Relaxed surfaces of La2BiO2 (Cmce)

Miller indices refer to the conventional cell with roughly a = 13.9 Å, b = 5.8 Å, c = 11.6 Å. A slab's termination, or an adsorbate's site, needn't be the most stable one. Unless it was free, the lattice is the bulk crystal's, which may come from another functional.

A (312) slab (16 Bi, 32 La and 32 O atoms), relaxed in r2SCAN with the first 40 atoms held:
80
Lattice="11.266 0 0 -2.2759 13.6809 0 0 0 26.5843" pbc="T T F"
O 9.037 8.897 10.923
O 4.42 2.003 11.007
O 6.731 5.448 10.968
O -0.045 12.292 10.962
Bi 1.355 6.657 11.484
Bi 3.602 10.321 11.64
La 4.877 6.689 11.703
La 8.656 6.673 11.727
La -0.363 10.093 11.727
La 7.124 10.109 11.702
La 2.554 3.235 11.754
La 6.333 3.22 11.779
Bi 5.331 13.268 11.842
La -1.97 13.496 11.755
La 1.809 13.48 11.779
Bi 9.855 3.252 11.998
O 4.478 4.461 12.514
O 6.789 7.906 12.474
O 8.979 11.297 12.519
O 2.173 1.012 12.558
O 4.542 6.915 14.026
O 11.191 0.021 14.11
O 2.236 3.466 14.071
O 6.726 10.31 14.065
Bi 8.126 4.675 14.587
Bi -0.893 8.339 14.743
La 0.382 4.707 14.806
La 4.161 4.692 14.83
La 2.629 8.127 14.805
La 6.408 8.112 14.83
La 1.838 1.238 14.882
La 9.325 1.253 14.857
Bi 0.836 11.287 14.945
La 4.801 11.514 14.858
La 8.58 11.499 14.882
Bi 5.36 1.27 15.101
O -0.017 2.479 15.617
O 2.294 5.924 15.577
O 4.484 9.316 15.622
O 6.668 12.711 15.661
O 6.644 0.635 7.934
O -0.132 7.44 7.858
O 2.198 10.873 7.874
O 8.849 4.023 7.957
La 1.813 8.65 8.511
Bi 8.085 12.423 8.512
La 8.516 1.813 8.649
La -0.502 5.252 8.57
La 9.316 8.712 8.641
La 4.062 12.063 8.565
Bi 0.805 1.562 8.686
La 4.762 1.783 8.713
La 7.027 5.273 8.704
La 0.304 12.077 8.656
Bi 5.562 8.859 8.786
Bi 2.915 5.289 9.006
O -0.023 9.861 9.349
O 6.591 3.059 9.4
O 8.914 6.478 9.356
O 2.172 13.3 9.396
O 9.067 1.449 17.228
O 0.123 4.868 17.184
O 2.266 8.307 17.188
O 4.462 11.746 17.235
Bi 3.799 2.638 17.578
Bi -1.123 12.749 17.798
La -0.313 2.654 17.88
La 1.952 6.144 17.871
La 9.464 6.113 17.935
Bi 5.909 6.364 17.898
La 4.134 9.53 17.928
La 6.389 12.896 17.943
La 7.216 2.674 18.014
La 0.376 9.544 18.02
Bi 7.619 9.184 18.072
La 2.626 12.957 18.073
O 9.131 3.904 18.627
O 0.07 7.292 18.65
O 6.847 0.486 18.726
O 2.24 10.734 18.71

A (311) slab (12 Bi, 24 La and 24 O atoms), relaxed in r2SCAN:
60
Lattice="11.266 0 0 4.4951 12.1037 0 0 0 26.0671" pbc="T T F"
O 8.991 11.635 8.012
La 2.764 1.019 8.315
Bi 9.71 1.4 8.508
La 6.331 0.727 8.696
O 4.639 2.192 8.746
O 6.634 8.575 8.726
Bi 12.093 9.571 9.189
La 4.779 9.937 9.23
La 8.529 9.753 9.251
O 4.558 5.373 9.561
O 6.662 11.28 9.582
Bi 10.412 6.87 9.736
La 6.369 6.633 9.949
La 2.63 6.65 10.036
O 2.27 1.96 10.33
O 4.484 8.044 10.457
Bi 8.092 3.279 10.598
La 4.252 3.39 10.725
La 11.621 3.329 10.822
O 2.284 4.688 11.203
O 4.475 10.738 11.357
La 9.344 0.03 11.725
La 1.866 0.036 11.805
Bi 9.887 12.031 11.951
O 11.287 1.397 12.163
O 13.531 7.445 12.201
La 11.583 8.836 12.594
La 4.101 8.812 12.74
Bi 7.623 8.631 12.754
O 11.291 4.152 12.988
O 13.46 10.192 13.079
La 9.384 5.532 13.327
Bi 5.863 5.713 13.313
La 13.168 5.508 13.473
O 8.969 0.843 13.904
O 11.22 6.899 13.866
Bi 3.598 2.312 14.116
La 7.124 2.203 14.262
La 10.912 2.21 14.342
O 9.01 3.606 14.71
O 11.201 9.655 14.865
La 13.13 11.015 15.245
La 9.233 10.954 15.342
Bi 5.393 11.065 15.469
O 9.001 6.299 15.61
O 6.72 0.28 15.737
La 10.855 7.693 16.031
La 7.116 7.71 16.118
Bi 3.073 7.474 16.331
O 6.823 3.064 16.485
O 8.927 8.971 16.506
La 8.706 4.406 16.837
La 4.956 4.591 16.816
Bi 12.658 4.773 16.878
O 4.351 0.048 17.321
O 6.851 5.769 17.341
La 2.659 1.512 17.371
Bi 10.547 0.84 17.559
La 6.227 1.221 17.752
O 4.495 2.709 18.055

A (310) slab (12 Bi, 24 La and 24 O atoms), relaxed in r2SCAN:
60
Lattice="11.266 0 0 0 11.5301 0 0 0 26.6919" pbc="T T F"
La 0.51 7.177 7.999
O 2.363 5.836 8.083
Bi 7.531 6.922 8.063
O 2.264 8.628 8.117
La 4.089 7.278 8.422
Bi 5.902 4.502 9.463
O 0.083 3.015 9.656
La 9.429 4.381 9.72
O 0.07 5.786 9.733
O 11.196 8.587 9.725
La 9.289 9.997 9.734
O 11.183 11.339 9.652
La 1.939 4.259 9.751
La 1.792 10.102 9.839
Bi 5.334 10.363 9.829
Bi 3.603 1.315 11.232
La 10.939 1.419 11.301
O 9.036 2.861 11.417
O 8.939 11.525 11.405
La 7.079 1.476 11.479
La 7.113 7.193 11.533
O 9.07 5.766 11.572
O 8.999 8.661 11.584
La 10.896 7.205 11.661
Bi 3.118 7.143 11.817
Bi 1.344 4.405 13.182
O 6.736 0.012 13.319
O 6.795 2.9 13.314
La 4.915 4.369 13.296
La 4.826 10.066 13.318
La 8.688 4.301 13.374
O 6.777 5.777 13.373
O 6.719 8.665 13.378
La 8.599 10.134 13.396
Bi 0.903 10.17 13.51
Bi 10.396 1.378 14.875
La 2.618 1.44 15.031
O 4.443 0.001 15.12
O 4.514 2.896 15.108
La 6.401 1.428 15.159
La 6.435 7.241 15.213
O 4.575 5.76 15.286
O 4.478 8.626 15.275
La 2.575 7.184 15.391
Bi 9.911 7.08 15.46
La 0.455 4.337 16.853
Bi 8.18 4.598 16.863
La 0.309 10.024 16.941
O 2.177 0.021 16.959
O 2.318 2.822 16.967
La 4.224 4.232 16.958
O 2.331 5.574 17.04
O 2.165 8.78 17.036
La 4.084 10.146 16.972
Bi 7.612 10.267 17.229
La 9.425 1.513 18.27
O 11.151 0.071 18.609
Bi 5.982 1.156 18.629
O 11.249 2.863 18.575
La 1.738 1.412 18.693

A (112) slab (12 Bi, 24 La and 24 O atoms), relaxed in r2SCAN with the first 24 atoms held:
60
Lattice="7.7072 0 0 -3.3267 15.7734 0 0 0 27.1857" pbc="T T F"
Bi 1.769 3.914 11.3
Bi 2.864 8.069 11.498
Bi 3.707 11.377 11.754
Bi -2.906 15.532 11.952
O 4.405 0.917 12.611
O 5.526 4.911 12.556
O -1.12 8.806 12.608
O -0.05 12.699 12.663
La 6.086 2.61 12.909
La -0.526 6.553 12.909
La 0.533 10.435 12.975
La 1.628 14.378 12.975
La 2.753 1.395 14.21
La 3.848 5.338 14.21
La 4.906 9.22 14.277
La -1.706 13.164 14.276
O 4.431 3.075 14.523
O 5.5 6.967 14.578
O -1.145 10.862 14.63
O -0.025 14.856 14.575
Bi 7.286 0.242 15.234
Bi 0.674 4.396 15.432
Bi 1.516 7.704 15.688
Bi 2.611 11.859 15.886
Bi 2.541 3.705 8.319
O 5.448 0.614 8.73
O 6.585 4.675 8.654
O 0.017 8.561 8.653
O 1.115 12.375 8.73
Bi -2.103 15.351 8.825
La 7.005 2.371 8.871
La 0.448 6.235 8.952
La 2.553 14.212 9.008
La 1.528 10.2 9.093
La 3.809 1.126 10.289
La 4.931 5.031 10.257
La -1.663 8.956 10.331
La -0.585 12.927 10.366
O 5.564 2.781 10.622
O -1.113 6.755 10.601
O -0.067 10.614 10.64
O 1.067 14.528 10.705
O 3.314 1.246 16.481
O 4.448 5.16 16.546
O 5.494 9.019 16.585
O -1.183 12.992 16.564
La 4.965 2.846 16.82
La 6.043 6.817 16.855
La -0.551 10.742 16.928
La 0.571 14.647 16.897
La 2.852 5.574 18.092
La 1.827 1.561 18.177
La 3.933 9.538 18.234
La -2.624 13.402 18.315
Bi 6.483 0.422 18.36
O 3.265 3.398 18.455
O 4.363 7.212 18.533
O -2.204 11.098 18.532
O -1.068 15.16 18.455
Bi 1.839 12.068 18.867
